Relaxed structures: In0.3125Ga0.6875As0.75Sb0.25/In0.125Al0.6875Ga0.1875As0.6875Sb0.3125 on InP(001)

Each layer is strained to the substrate's lattice, and an alloy is one quasirandom cell.

Bulk In0.125Al0.6875Ga0.1875As0.6875Sb0.3125, strained in its (001) plane (11 Al, 11 As, 3 Ga, 2 In and 5 Sb atoms), relaxed in r2SCAN+rVV10:
32
Lattice="8.3226 0 0 0 8.3226 0 0 0 11.6819" pbc="T T T"
Ga 4.266 0.097 0.71
Al 4.288 4.047 0.712
Al 8.2 4.264 0.671
Al 8.199 8.214 0.675
Sb 2.06 0.061 2.134
Sb 2.073 4.096 2.102
As 6.252 4.182 2.202
As 6.259 8.302 2.215
Al 6.33 2.091 3.567
Al 6.221 6.23 3.662
Al 1.962 2.097 3.752
In 2.121 6.224 3.825
As 8.262 2.186 5.097
Sb 4.188 2.077 5.162
As 4.305 6.239 5.244
As 8.194 6.15 5.16
In 8.299 0.028 6.595
Al 8.288 4.15 6.595
Al 4.19 4.259 6.679
Ga 4.195 8.234 6.669
As 2.066 4.181 8.004
As 6.256 4.163 8.028
As 2.163 8.306 8.084
As 6.166 8.318 8.111
Al 2.197 2.096 9.425
Al 6.144 2.094 9.388
Al 6.325 6.228 9.399
Ga 2.007 6.23 9.46
As 4.211 2.092 10.897
Sb 8.295 2.075 10.874
Sb 4.192 6.232 10.93
As 8.281 6.241 10.879

A superlattice of the two layers (17 Al, 34 As, 19 Ga, 12 In and 14 Sb atoms), relaxed in r2SCAN:
96
Lattice="8.3226 0 0 0 8.3226 0 0 0 35.2801" pbc="T T T"
Ga 0.004 4.174 0.656
Ga 4.147 4.204 0.706
Ga 4.229 8.261 0.698
In 8.245 8.287 0.716
As 2.074 4.151 2.036
As 2.194 8.313 2.032
As 6.11 8.245 2.243
Sb 6.239 4.219 2.268
In 2.133 2.041 3.649
In 2.18 6.255 3.607
Ga 6.111 6.355 3.764
In 6.204 1.955 3.852
Sb 8.259 6.383 5.203
As 0.057 1.886 5.263
As 4.2 6.291 5.295
As 4.114 2.047 5.385
In 8.316 4.059 6.646
Ga 4.168 4.187 6.609
Ga 4.152 8.32 6.799
Ga 0.014 0.051 6.88
As 2.098 0.01 8.223
As 6.228 0.02 8.236
Sb 2.186 4.168 8.265
Sb 6.136 4.153 8.281
Ga 2.124 1.977 9.701
Ga 6.196 1.986 9.727
Ga 6.209 6.346 9.706
Ga 2.109 6.361 9.677
As 0.009 2.112 11.019
As 0.022 6.22 10.991
As 4.149 2.005 11.123
As 4.133 6.316 11.104
Ga 0.081 4.182 12.378
Ga 4.075 4.155 12.373
Ga 4.148 0.002 12.563
In 0.003 8.308 12.569
As 2.091 4.142 13.826
Sb 6.224 4.239 13.852
As 2.186 0.027 14.004
As 6.127 8.247 13.994
Ga 6.126 6.305 15.441
In 6.227 2.028 15.5
In 2.198 6.203 15.458
In 2.107 2.125 15.556
Sb 8.209 6.252 16.979
As 4.216 2.091 17.131
As 8.278 2.08 17.097
As 4.289 6.245 17.054
Al 4.322 4.177 18.431
Ga 4.274 0 18.468
Al 8.191 0.073 18.494
Al 8.163 4.094 18.479
Sb 2.096 4.11 19.819
Sb 2.077 0.052 19.901
As 6.225 4.175 19.992
As 6.243 8.318 20.001
Al 6.282 2.096 21.35
Al 6.244 6.234 21.421
Al 2.01 2.116 21.479
In 2.089 6.209 21.575
As 8.28 2.197 22.801
As 8.19 6.154 22.93
Sb 4.177 2.083 22.953
As 4.296 6.237 22.968
In 8.306 0.052 24.323
Al 8.292 4.141 24.329
Al 4.189 4.275 24.424
Ga 4.19 8.22 24.407
As 2.066 4.184 25.735
As 6.26 4.165 25.754
As 2.163 8.305 25.814
As 6.169 8.318 25.832
Al 2.2 2.097 27.141
Al 6.144 2.095 27.102
Al 6.325 6.228 27.116
Ga 2.005 6.232 27.182
As 4.213 2.092 28.602
Sb 8.297 2.073 28.578
Sb 4.19 6.23 28.646
As 8.281 6.24 28.585
Al 8.208 4.264 30.045
Al 8.195 8.21 30.049
Ga 4.271 0.104 30.093
Al 4.282 4.039 30.099
Sb 2.055 0.072 31.495
Sb 2.066 4.084 31.492
As 6.261 4.177 31.558
As 6.264 8.297 31.589
Al 6.357 2.097 32.916
Al 6.22 6.213 33.017
Al 1.929 2.082 33.137
In 2.144 6.239 33.174
Sb 4.205 2.075 34.458
As 8.24 2.149 34.503
As 8.207 6.15 34.481
As 4.314 6.23 34.6
